Relaxed surfaces of LaFe2Ge2 (I4/mmm)

Miller indices refer to the conventional cell with roughly a = 4.1 Å, c = 10.5 Å. A slab's termination, or an adsorbate's site, needn't be the most stable one. Unless it was free, the lattice is the bulk crystal's, which may come from another functional.

A (103) slab (12 Fe, 12 Ge and 6 La atoms), relaxed in PBEsol:
30
Lattice="4.0821 0 0 -2.041 7.9053 0 0 0 29.8405" pbc="T T F"
Ge 0 6.67 7.976
Ge 0 2.099 8.512
La 2.041 4.466 8.485
Fe 2.041 0.91 8.733
Fe 2.041 7.714 9.006
Fe 0 6.314 10.294
Ge 0 4.024 10.815
La 2.041 1.562 11.189
Ge 2.041 6.981 11.21
Fe 2.041 4.716 11.673
Fe 0 3.182 12.991
Ge 0 0.89 13.451
La 0 6.325 13.6
Ge 2.041 3.88 13.845
Fe 2.041 1.597 14.265
Fe 2.041 7.891 15.576
Ge 2.041 5.608 15.995
La 0 3.163 16.241
Ge 2.041 0.693 16.389
Fe 0 6.306 16.849
Fe 2.041 4.772 18.168
Ge 2.041 2.508 18.631
La 0 0.021 18.651
Ge 0 5.465 19.025
Fe 0 3.174 19.547
Fe 2.041 1.775 20.834
Fe 0 0.673 21.108
Ge 0 7.389 21.328
La 2.041 5.022 21.355
Ge 0 2.819 21.865

A (217) slab (20 Fe, 20 Ge and 10 La atoms), relaxed in PBEsol:
50
Lattice="8.1645 0 0 -1.0205 9.0706 0 0 0 26.9386" pbc="T T F"
Ge 3.95 0.73 7.996
Fe 3.152 3.016 8.385
La 0.129 8.358 8.594
Ge 1.794 5.774 8.801
Ge 5.257 6.991 8.93
Fe 3.929 5.044 8.969
Fe 3.059 7.771 9.177
La 7.155 4.529 9.576
Ge 0.685 1.984 9.937
Fe 2.95 1.385 9.961
Fe 2.06 3.89 10.294
Ge 4.338 3.251 10.365
La 6.104 0.66 10.665
Fe 0.983 6.53 10.861
Ge 6.934 7.229 11.146
Ge 2.181 8.501 11.233
Fe 0.984 0.155 11.429
La 4.056 5.996 11.817
Fe 0.006 2.749 12.038
Ge 1.19 4.721 12.335
Ge 5.987 3.424 12.382
Fe 7.144 5.409 12.569
La 3.052 2.181 12.973
Fe 6.119 8.052 13.154
Ge 0.17 0.934 13.475
Ge 3.915 8.711 13.463
Fe 6.131 1.593 13.785
La 1.032 7.464 13.966
Fe 5.105 4.236 14.369
Ge 2.895 4.924 14.604
Ge 6.262 6.221 14.557
Fe 4.079 6.896 14.901
La 0.029 3.649 15.121
Fe 4.122 0.419 15.51
Ge 1.904 1.144 15.706
Ge 5.315 2.416 15.793
Fe 3.102 3.115 16.077
La 6.145 8.985 16.274
Fe 2.025 5.755 16.644
Ge -0.253 6.394 16.574
Ge 3.4 7.661 17.001
Fe 1.135 8.26 16.978
La 5.095 5.116 17.363
Fe 1.026 1.874 17.762
Ge 6.992 2.654 18.009
Fe 0.156 4.601 17.969
Ge 2.291 3.871 18.138
La 3.955 1.287 18.345
Fe 0.933 6.629 18.553
Ge 0.135 8.915 18.943

A (215) slab (16 Fe, 16 Ge and 8 La atoms), relaxed in PBEsol:
40
Lattice="8.1645 0 0 -3.0622 7.5685 0 0 0 25.7525" pbc="T T F"
Ge 5.19 0.891 7.928
Ge 1.409 2.235 8.242
La 2.264 5.237 8.28
Fe 2.947 0.512 8.368
Fe 3.715 2.517 8.793
Ge -0.764 5.987 9.119
La -1.187 3.016 9.493
Ge 3.794 7.547 9.621
Fe 1.045 0.363 9.724
Fe 5.133 5.707 9.657
Fe 2.063 3.047 10.44
Ge 4.276 3.784 10.661
La 4.062 0.542 10.972
Ge 0.883 4.949 11.108
Fe 3.11 5.754 11.083
Fe 7.115 0.702 11.813
Ge 1.146 1.413 11.825
La -1.964 5.781 12.245
Ge 5.952 2.59 12.506
Fe -0.01 3.314 12.508
Fe 1.031 5.905 13.244
Ge 3.234 6.629 13.247
La 2.985 3.438 13.507
Ge 2.937 0.238 13.927
Fe 5.133 0.949 13.94
Ge 0.138 4.271 14.645
Fe 6.075 3.466 14.67
La 0.021 1.109 14.78
Ge 4.909 5.435 15.092
Fe -1.042 6.172 15.312
Fe 3.038 1.287 16.029
Ge 5.392 1.672 16.131
Fe 4.053 3.512 16.095
La 2.208 6.203 16.259
Ge 1.785 3.232 16.634
Fe -2.694 6.702 16.96
Fe 1.136 1.138 17.385
La -1.243 3.982 17.473
Ge -0.388 6.984 17.51
Ge 7.058 0.759 17.824

A (102) slab (14 Fe, 14 Ge and 7 La atoms), relaxed in PBEsol:
35
Lattice="4.0821 0 0 0 12.9096 0 0 0 26.5201" pbc="T T F"
Ge 0 4.923 7.742
La 2.041 2.376 8.665
Fe 2.041 4.921 8.698
Ge 0 0.082 9.144
Ge 2.041 9.62 9.14
Fe 2.041 11.851 9.562
La 0 7.475 9.84
Fe 0 10.814 9.97
Fe 0 4.42 10.1
Ge 2.041 5.277 10.955
Ge 0 2.3 11.095
Fe 2.041 9.686 11.476
Fe 2.041 3.143 11.815
La 2.041 0.014 11.899
Ge 0 10.478 12.245
Ge 2.041 7.518 12.384
Fe 0 8.341 13.105
La 0 5.165 13.26
Fe 0 1.988 13.415
Ge 2.041 2.812 14.136
Ge 0 12.761 14.275
La 2.041 10.316 14.621
Fe 2.041 7.187 14.705
Fe 2.041 0.644 15.044
Ge 0 8.03 15.425
Ge 2.041 5.053 15.566
Fe 0 5.91 16.42
Fe 0 12.425 16.551
La 0 2.855 16.68
Fe 2.041 11.389 16.958
Ge 2.041 0.71 17.38
Ge 0 10.247 17.376
Fe 2.041 5.409 17.822
La 2.041 7.954 17.855
Ge 0 5.407 18.778

A (001) slab (12 Fe, 12 Ge and 6 La atoms), relaxed in PBEsol:
30
Lattice="5.7729 0 0 0 5.7729 0 0 0 30.6403" pbc="T T F"
La 0 0 8.252
Ge 2.886 0 9.218
Ge 0 2.886 9.22
Fe 1.471 1.47 10.33
Fe 4.302 1.47 10.33
Fe 1.471 4.303 10.33
Fe 4.302 4.303 10.33
Ge 0 0 11.417
Ge 2.886 2.886 11.477
La 2.886 0 12.802
La 0 2.886 12.798
Ge 0 0 14.203
Ge 2.886 2.886 14.232
Fe 1.435 1.443 15.32
Fe 4.338 1.443 15.32
Fe 1.435 4.33 15.32
Fe 4.338 4.33 15.32
Ge 2.886 0 16.408
Ge 0 2.886 16.437
La 0 0 17.842
La 2.886 2.886 17.838
Ge 2.886 0 19.164
Ge 0 2.886 19.223
Fe 1.471 1.416 20.31
Fe 4.302 1.416 20.31
Fe 1.471 4.357 20.31
Fe 4.302 4.357 20.31
Ge 0 0 21.42
Ge 2.886 2.886 21.422
La 0 2.886 22.388

A (305) slab (20 Fe, 20 Ge and 10 La atoms), relaxed in PBEsol:
50
Lattice="4.0821 0 0 -2.041 18.1426 0 0 0 27.5674" pbc="T T F"
Ge 0 5.33 7.826
Fe 2.041 5.396 8.787
Ge 2.041 10.555 8.774
La 2.041 2.854 8.937
Ge 0 0.605 9.574
La 0 7.998 9.727
Fe 0 10.586 9.755
Ge 0 15.385 9.818
Fe 0 17.641 10.078
Fe 0 5.008 10.215
Fe 2.041 16.638 10.559
La 2.041 13.296 10.667
Ge 2.041 5.899 11.02
Fe 2.041 10.247 11.142
Ge 0 2.96 11.365
Ge 0 11.201 11.948
Fe 2.041 3.84 12.031
Fe 0 15.636 12.139
La 2.041 0.743 12.331
Ge 2.041 8.214 12.311
Fe 0 9.125 12.919
Ge 2.041 16.48 12.855
Ge 0 13.542 13.195
La 0 5.945 13.323
Fe 0 2.817 13.706
Fe 2.041 14.409 13.862
La 2.041 11.281 14.244
Ge 2.041 3.684 14.373
Fe 2.041 8.101 14.648
Ge 0 0.746 14.713
La 0 16.483 15.237
Ge 0 9.013 15.256
Fe 2.041 1.59 15.428
Fe 0 13.386 15.536
Ge 2.041 6.025 15.619
Ge 2.041 14.267 16.203
Fe 0 6.979 16.426
Ge 0 11.328 16.547
La 0 3.93 16.901
Fe 0 0.589 17.008
Fe 2.041 12.218 17.352
Fe 0 17.728 17.49
Ge 2.041 1.842 17.75
Fe 2.041 6.64 17.813
La 2.041 9.228 17.841
Ge 2.041 16.621 17.993
La 0 14.372 18.631
Ge 0 6.671 18.793
Fe 0 11.83 18.78
Ge 2.041 11.896 19.741

A (305) slab (30 Fe, 30 Ge and 15 La atoms), relaxed in PBEsol:
75
Lattice="4.0821 0 0 -2.041 18.1426 0 0 0 33.1925" pbc="T T F"
Ge 0 5.204 7.874
La 2.041 2.634 8.804
Fe 2.041 5.221 8.901
Ge 2.041 10.554 8.921
Ge 0 0.444 9.481
La 0 7.975 9.746
Fe 0 10.552 9.936
Ge 0 15.288 9.908
Fe 0 17.537 10.081
Fe 0 5.018 10.22
Fe 2.041 16.561 10.643
La 2.041 13.28 10.823
Ge 2.041 5.987 11.045
Ge 0 2.875 11.168
Fe 2.041 10.291 11.269
Fe 2.041 3.822 11.739
Ge 0 11.253 12.111
La 2.041 0.704 12.245
Fe 0 15.604 12.233
Ge 2.041 8.224 12.33
Fe 0 9.124 12.92
Ge 2.041 16.478 12.963
La 0 5.955 13.319
Ge 0 13.556 13.364
Fe 0 2.742 13.503
Fe 2.041 14.426 14.013
Ge 2.041 3.659 14.087
La 2.041 11.27 14.416
Ge 0 0.681 14.589
Fe 2.041 8.043 14.653
Fe 2.041 1.599 15.167
Ge 0 8.965 15.248
La 0 16.512 15.443
Ge 2.041 5.984 15.721
Fe 0 13.315 15.706
Fe 0 6.905 16.314
Ge 2.041 14.213 16.331
La 0 3.676 16.596
Fe 0 0.446 16.878
Ge 0 11.281 16.862
Ge 2.041 1.368 17.472
Fe 2.041 12.18 17.486
La 2.041 8.982 17.749
Ge 2.041 16.529 17.945
Fe 2.041 5.753 18.025
Fe 0 17.452 18.539
Ge 0 6.671 18.603
La 0 14.225 18.776
Ge 2.041 3.693 19.105
Fe 0 11.068 19.179
Fe 0 4.609 19.689
Ge 2.041 11.938 19.828
La 0 1.397 19.873
Ge 0 9.016 20.23
Fe 2.041 16.37 20.273
La 2.041 6.648 20.947
Ge 0 17.27 20.863
Fe 2.041 9.89 20.96
Ge 2.041 14.241 21.081
Fe 2.041 3.53 21.454
Fe 0 15.203 21.924
Ge 0 4.476 22.024
Ge 2.041 1.365 22.147
La 0 12.214 22.369
Fe 0 8.933 22.55
Fe 0 2.334 22.972
Fe 2.041 7.958 23.111
Ge 2.041 10.206 23.284
Fe 2.041 14.942 23.257
La 2.041 17.519 23.446
Ge 0 6.907 23.711
Fe 2.041 2.131 24.291
Ge 0 14.941 24.271
La 2.041 4.717 24.388
Ge 0 2.147 25.319

A (105) slab (24 Fe, 24 Ge and 12 La atoms), relaxed in PBEsol:
60
Lattice="4.0821 0 0 0 22.7286 0 0 0 26.4163" pbc="T T F"
Ge 2.041 2.284 7.737
La 0 0.137 7.974
Ge 0 13.332 8.035
Fe 0 2.929 9.07
Fe 2.041 4.083 9.107
Fe 0 15.36 9.071
Ge 0 5.299 9.177
Fe 2.041 14.249 9.159
Ge 2.041 16.597 9.162
La 2.041 7.64 9.739
La 0 18.971 9.714
Ge 2.041 21.445 9.784
Fe 2.041 1.154 9.868
Ge 0 10.189 9.938
Fe 0 12.495 10.124
Fe 0 21.975 10.812
Fe 2.041 10.645 10.925
Ge 0 1.563 10.968
Ge 2.041 12.948 11.097
La 2.041 3.996 11.594
La 0 15.339 11.625
Ge 0 6.443 11.75
Ge 2.041 17.798 11.737
Fe 2.041 20.142 11.742
Fe 0 8.784 11.808
Fe 2.041 6.956 12.729
Fe 0 18.312 12.723
Ge 0 20.659 12.715
Ge 2.041 9.292 12.778
La 2.041 0.379 13.174
La 0 11.72 13.242
Ge 0 2.806 13.639
Fe 0 5.143 13.687
Ge 2.041 14.168 13.701
Fe 2.041 16.515 13.694
Fe 2.041 3.314 14.609
Ge 2.041 5.655 14.666
Fe 0 14.685 14.674
Ge 0 17.029 14.679
La 0 8.103 14.823
La 2.041 19.488 14.791
Ge 0 21.879 15.319
Ge 2.041 10.535 15.449
Fe 0 1.454 15.491
Fe 2.041 12.853 15.604
Fe 2.041 22.332 16.292
Ge 2.041 1.91 16.478
Fe 0 10.944 16.548
Ge 0 13.382 16.633
La 0 4.459 16.677
La 2.041 15.856 16.702
Ge 2.041 6.799 17.239
Fe 0 8.015 17.31
Fe 2.041 9.169 17.347
Ge 0 18.23 17.255
Fe 2.041 19.467 17.346
Fe 0 20.578 17.257
La 2.041 11.962 18.442
Ge 2.041 21.495 18.381
Ge 0 9.815 18.679

A (001) slab (6 Fe, 6 Ge and 3 La atoms), relaxed in PBEsol with the first 5 atoms held:
15
Lattice="4.0821 0 0 0 4.0821 0 0 0 29.2422" pbc="T T F"
La 2.041 2.041 12.82
Ge 0 0 14.218
Fe 2.041 0 15.32
Fe 0 2.041 15.32
Ge 2.041 2.041 16.422
La 0 0 8.177
Ge 2.041 2.041 9.112
Fe 2.041 0 10.292
Fe 0 2.041 10.292
Ge 0 0 11.435
La 0 0 17.845
Ge 2.041 2.041 19.226
Fe 2.041 0 20.292
Fe 0 2.041 20.292
Ge 0 0 21.319

A (105) slab (12 Fe, 12 Ge and 6 La atoms), relaxed in PBEsol with the first 13 atoms held:
30
Lattice="4.0821 0 0 -2.041 11.3643 0 0 0 26.0588" pbc="T T F"
Fe 2.041 10.631 10.963
Ge 0 1.585 11.055
La 2.041 4.033 11.412
Ge 0 6.481 11.77
Fe 0 8.799 11.861
Fe 2.041 6.966 12.759
Ge 2.041 9.283 12.851
La 2.041 0.367 13.208
Ge 0 2.815 13.566
Fe 0 5.133 13.657
Fe 2.041 3.3 14.555
Ge 2.041 5.618 14.647
La 0 8.066 15.004
Ge 2.041 2.239 7.829
La 0 0.112 8.087
Fe 2.041 4.2 8.96
Fe 0 2.92 9.068
Ge 0 5.318 9.096
La 2.041 7.666 9.763
Ge 0 10.088 9.916
Fe 2.041 1.119 9.972
Fe 0 1.463 15.44
Ge 2.041 10.499 15.411
Fe 0 11.04 16.308
Ge 2.041 1.948 16.444
La 0 4.402 16.671
Ge 2.041 6.702 17.293
Fe 2.041 9.084 17.317
Fe 0 7.77 17.578
Ge 0 9.932 18.265

A (107) slab (16 Fe, 16 Ge and 8 La atoms), relaxed in PBEsol with the first 16 atoms held:
40
Lattice="4.0821 0 0 -2.041 15.1369 0 0 0 27.1303" pbc="T T F"
Fe 0 12.11 11.528
La 2.041 3.578 11.865
Fe 2.041 10.183 12.202
Ge 0 5.966 12.511
Ge 2.041 12.474 12.568
Fe 0 8.257 12.877
La 0 14.862 13.214
Fe 2.041 6.33 13.551
Ge 0 2.113 13.859
Ge 2.041 8.621 13.917
Fe 0 4.404 14.225
La 0 11.009 14.562
Fe 2.041 2.477 14.899
Ge 2.041 13.397 15.207
Ge 2.041 4.768 15.265
Fe 0 0.551 15.573
La 0 0.093 8.044
Ge 2.041 2.244 8.014
Fe 0 2.768 9.354
Fe 2.041 4 9.449
La 2.041 11.419 9.542
Ge 0 5.13 9.702
Ge 0 13.678 9.723
Fe 2.041 0.904 10.028
La 2.041 7.37 10.64
Fe 2.041 14.044 10.817
Ge 0 1.221 11.139
Ge 0 9.751 11.09
La 0 7.174 15.771
Fe 0 13.752 16.212
Ge 2.041 0.885 16.614
Ge 2.041 9.498 16.56
Fe 2.041 11.787 16.863
La 0 3.355 17.126
Fe 0 9.829 17.561
Ge 0 12.113 17.822
Ge 2.041 5.62 18.028
Fe 0 6.822 18.287
Fe 2.041 7.96 18.333
Ge 0 8.74 19.527

A (107) slab (16 Fe, 16 Ge and 8 La atoms), relaxed in PBEsol:
40
Lattice="4.0821 0 0 -2.041 15.1369 0 0 0 26.4849" pbc="T T F"
Ge 0 1.677 7.623
Fe 2.041 2.445 8.844
La 0 11.253 8.839
Fe 0 3.566 8.889
Ge 2.041 4.774 9.121
Ge 2.041 13.532 9.139
Fe 0 0.634 9.621
La 0 7.056 9.943
Fe 0 13.803 10.22
Ge 2.041 9.465 10.321
Ge 2.041 0.949 10.633
Fe 2.041 11.818 10.8
La 0 3.246 11.428
Fe 0 9.916 11.422
Ge 2.041 5.65 11.823
Ge 0 12.198 11.908
Fe 2.041 7.964 12.123
La 2.041 14.588 12.585
Fe 0 6.036 12.865
Ge 0 8.362 13.141
Ge 2.041 1.823 13.344
Fe 2.041 4.148 13.62
La 2.041 10.733 13.9
Fe 0 2.221 14.362
Ge 0 13.124 14.577
Ge 0 4.534 14.662
Fe 2.041 0.269 15.063
La 2.041 6.939 15.057
Fe 2.041 13.504 15.685
Ge 0 9.235 15.852
Ge 0 0.72 16.164
Fe 0 11.519 16.265
La 2.041 3.129 16.541
Fe 2.041 9.551 16.864
Ge 2.041 11.79 17.346
Ge 0 5.411 17.364
Fe 2.041 6.619 17.595
Fe 0 7.739 17.641
La 0 14.069 17.645
Ge 2.041 8.508 18.862

A (109) slab (20 Fe, 20 Ge and 10 La atoms), relaxed in PBEsol with the first 22 atoms held:
50
Lattice="4.0821 0 0 -2.041 19.0377 0 0 0 27.6926" pbc="T T F"
Ge 0 9.558 11.849
Fe 2.041 13.786 11.84
La 2.041 3.283 12.108
Fe 0 11.817 12.377
Ge 2.041 16.045 12.368
Ge 0 5.619 12.921
Fe 2.041 9.847 12.913
La 0 18.382 13.181
Fe 0 7.878 13.449
Ge 2.041 12.106 13.44
Ge 0 1.68 13.994
Fe 2.041 5.909 13.985
La 0 14.443 14.253
Fe 0 3.939 14.521
Ge 2.041 8.167 14.512
Fe 2.041 1.97 15.057
Ge 2.041 16.779 15.066
La 0 10.504 15.325
Fe 0 0 15.593
Ge 2.041 4.229 15.584
Ge 2.041 12.841 16.138
Fe 0 17.069 16.129
La 0 0.106 8.04
Ge 2.041 2.249 8.176
La 2.041 15.229 9.246
Fe 0 2.671 9.551
Ge 0 17.468 9.591
Fe 2.041 3.898 9.732
Fe 2.041 0.758 10.083
Ge 0 5.004 10.074
La 2.041 11.25 10.336
Ge 0 13.478 10.688
Fe 2.041 17.736 10.725
Ge 0 0.985 11.213
La 2.041 7.179 11.18
Fe 0 15.77 11.258
La 0 6.593 16.255
Fe 2.041 15.082 16.612
Ge 2.041 0.271 16.66
Ge 2.041 8.854 17.21
Fe 0 13.083 17.162
La 0 2.689 17.343
Ge 0 15.325 17.616
Fe 2.041 11.114 17.678
Fe 0 9.105 18.236
Ge 2.041 4.888 18.404
Fe 0 6.077 18.745
Ge 0 11.361 18.668
Fe 2.041 7.198 18.875
Ge 0 7.893 20.13

A (116) slab (16 Fe, 16 Ge and 8 La atoms), relaxed in PBEsol:
40
Lattice="5.7729 0 0 0 9.9993 0 0 0 26.2088" pbc="T T F"
Ge 0 3.418 7.888
Fe 1.681 4.999 8.211
Fe 4.092 4.999 8.211
Ge 0 6.663 8.201
La 0 0.23 8.277
Ge 2.886 0.686 9.157
Fe 1.469 2.522 9.442
Fe 4.304 2.522 9.442
La 2.886 7.493 9.464
Ge 2.886 4.28 9.995
Ge 0 8.174 10.634
La 0 4.997 10.944
Fe 1.467 9.982 10.895
Fe 4.306 9.982 10.895
Ge 0 1.795 11.113
Ge 2.886 5.709 12.211
Fe 1.442 7.521 12.334
Fe 4.331 7.521 12.334
La 2.886 2.467 12.433
Ge 2.886 9.304 12.611
Ge 0 3.197 13.598
La 0 0.035 13.776
Fe 1.444 4.981 13.875
Fe 4.329 4.981 13.875
Ge 0 6.792 13.998
Ge 2.886 0.707 15.095
Fe 1.42 2.519 15.314
Fe 4.353 2.519 15.314
La 2.886 7.504 15.265
Ge 2.886 4.327 15.575
Ge 0 8.221 16.213
La 0 5.008 16.745
Fe 1.418 9.98 16.767
Fe 4.355 9.98 16.767
Ge 0 1.816 17.051
La 2.886 2.272 17.932
Ge 2.886 5.838 18.008
Fe 1.206 7.503 17.998
Fe 4.567 7.503 17.998
Ge 2.886 9.084 18.321

A (114) slab (24 Fe, 24 Ge and 12 La atoms), relaxed in PBEsol:
60
Lattice="8.1645 0 0 -4.0819 10.8002 0 0 0 26.9786" pbc="T T F"
La 0.669 0.243 8.008
Ge 1.168 9.603 8.613
Ge 3.042 4.342 8.664
Ge -0.181 3.173 8.845
Fe 1.976 2.339 8.946
Fe 0.931 5.242 8.93
Fe 0.115 7.532 8.949
Ge -2.081 8.321 8.88
Fe -0.996 10.351 8.963
La 5.069 1.932 9.609
La 3.102 7.337 9.701
Fe -0.029 1.588 10.586
Fe -1.033 4.293 10.649
Fe -3.044 9.6 10.612
Ge 2.214 0.838 10.667
Ge 4.902 4.938 10.66
Fe -2.006 6.9 10.672
Ge 2.899 10.357 10.657
Ge 0.216 6.249 10.827
La 2.044 3.86 11.637
La 0.023 9.264 11.603
Ge -0.874 2.783 12.399
Ge -2.886 8.139 12.422
Fe 6.129 0.777 12.461
Fe 5.087 3.495 12.491
Fe 4.105 6.139 12.505
Fe 3.079 8.888 12.473
Ge 3.927 1.493 12.669
Ge 1.921 6.889 12.733
La 1.005 0.387 13.43
La -1.004 5.785 13.549
Ge 2.163 10.084 14.245
Ge 4.239 4.679 14.31
Fe 4.061 0.033 14.474
Fe 3.079 2.677 14.488
Fe 2.037 5.395 14.518
Fe 1.005 8.084 14.505
Ge 0.875 3.389 14.58
Ge -1.194 8.833 14.556
La 6.122 2.312 15.342
La 4.061 7.708 15.375
Ge 3.868 10.723 16.152
Ge 3.264 1.234 16.318
Fe 1.034 1.879 16.33
Ge 5.952 5.334 16.312
Ge 1.185 6.615 16.322
Fe -2.075 10.073 16.307
Fe 0.031 4.584 16.393
Fe -1.036 7.373 16.367
La 0.982 9.635 17.278
La 3.097 4.24 17.369
Fe 7.235 0.93 18.048
Fe 6.19 3.833 18.033
Fe 5.081 6.621 18.016
Fe 3.969 9.44 18.029
Ge 0.182 2.999 18.133
Ge -2 8.651 18.099
Ge 5.124 1.83 18.314
Ge 2.916 7.37 18.366
La -0.667 5.929 18.971

A (217) slab (20 Fe, 20 Ge and 10 La atoms), relaxed in PBEsol with the first 20 atoms held:
50
Lattice="8.1645 0 0 -1.0205 9.0706 0 0 0 26.6093" pbc="T T F"
La 3.062 6.774 11.195
Fe 7.144 3.559 11.476
Ge 4.939 4.23 11.734
Ge 0.165 5.53 11.782
Fe 6.124 6.2 12.039
La 2.042 2.985 12.32
Fe 5.103 8.841 12.602
Ge 3.918 0.441 12.859
Ge 7.309 1.741 12.907
Fe 5.103 2.411 13.164
La 0.001 8.267 13.445
Fe 4.083 5.052 13.727
Ge 1.877 5.722 13.984
Ge 5.268 7.022 14.032
Fe 3.063 7.693 14.289
La 7.145 4.478 14.57
Fe 3.063 1.263 14.852
Ge 0.857 1.933 15.109
Ge 4.248 3.233 15.157
Fe 2.042 3.904 15.414
La 0.349 0.152 8.077
Ge 0.471 6.411 8.105
Ge 4.3 7.909 8.337
Fe 2.703 6.114 8.659
Fe 1.973 8.121 8.855
La 5.987 5.387 8.978
Ge 7.654 2.872 9.308
Ge 3.258 3.958 9.412
Fe 1.679 2.266 9.667
Fe 1.03 4.703 9.69
La 4.996 1.458 10.034
Fe -0.037 7.316 10.275
Ge 5.931 8.053 10.584
Ge 2.177 0.225 10.696
Fe -0.053 1.029 10.836
La 6.134 0.733 15.737
Fe 0.988 6.544 15.958
Ge 6.951 7.256 15.976
Ge 2.234 8.475 16.31
Fe 1.051 0.077 16.52
La 4.028 5.959 16.769
Fe -0.014 2.702 17.145
Ge 1.044 4.73 17.36
Ge 5.974 3.558 17.477
Fe 7.047 5.642 17.556
La 3.018 2.062 17.823
Fe 6.184 7.833 18.009
Fe 6.153 1.474 18.43
Ge 4.003 8.604 18.392
Ge 0.137 0.781 18.493
